Relaxed structures: Fm-3m Li2Te(111) on P-3m1 CaMg2Sb2(0001)

1 cell of Li2Te(111) on 1 of CaMg2Sb2(0001), with [01-1] along [11-20]; the film is strained by +1.5% and +1.5% in the plane and −0.5% along its normal. The learned potential PET-MAD placed the film on the substrate, for up to three pairs of terminations. DFT then relaxed up to 6 Å on each side of the interface, with the rest of the substrate held and the rest of the film rigid, and the same atoms of each slab alone.

The interface (3 Ca, 10 Li, 6 Mg, 6 Sb and 5 Te atoms), relaxed in r2SCAN+rVV10:
30
Lattice="4.6518 0 0 -2.3259 4.0286 0 0 0 51.84" pbc="T T F"
Mg 2.323 1.347 6.597
Sb -0.001 2.689 7.191
Ca 0.004 0.002 9.148
Sb 2.326 1.343 10.974
Mg 0 2.686 11.902
Mg 2.326 1.343 13.88
Sb 0 2.686 14.807
Ca 0 0 16.66
Sb 2.326 1.343 18.512
Mg 0 2.686 19.439
Mg 2.326 1.343 21.418
Sb 0 2.685 22.343
Ca 2.325 4.025 24.169
Sb 2.324 1.337 26.042
Mg -0.002 2.679 26.863
Li 2.322 1.332 28.823
Te -0.005 2.676 29.815
Li 2.32 4.019 30.69
Li -0.006 2.675 32.605
Te 2.319 4.019 33.505
Li 2.318 1.333 34.418
Li 2.318 4.019 36.293
Te 2.318 1.333 37.218
Li -0.007 2.676 38.142
Li 2.318 1.333 40.018
Te -0.007 2.676 40.943
Li 2.319 4.017 41.862
Li -0.008 2.685 43.722
Te 2.32 4.024 44.667
Li 2.319 1.341 45.296

The strained slab of Fm-3m Li2Te(111) alone (10 Li and 5 Te atoms), relaxed in r2SCAN+rVV10:
15
Lattice="4.6518 0 0 -2.3259 4.0286 0 0 0 30.24" pbc="T T F"
Li 2.328 1.334 7.056
Te 0 2.676 7.689
Li 2.326 4.018 8.636
Li -0.003 2.674 10.49
Te 2.322 4.017 11.417
Li 2.321 1.331 12.306
Li 2.321 4.017 14.181
Te 2.321 1.332 15.106
Li -0.005 2.674 16.03
Li 2.321 1.331 17.906
Te -0.005 2.674 18.83
Li 2.321 4.016 19.75
Li -0.005 2.683 21.609
Te 2.322 4.022 22.555
Li 2.322 1.339 23.184
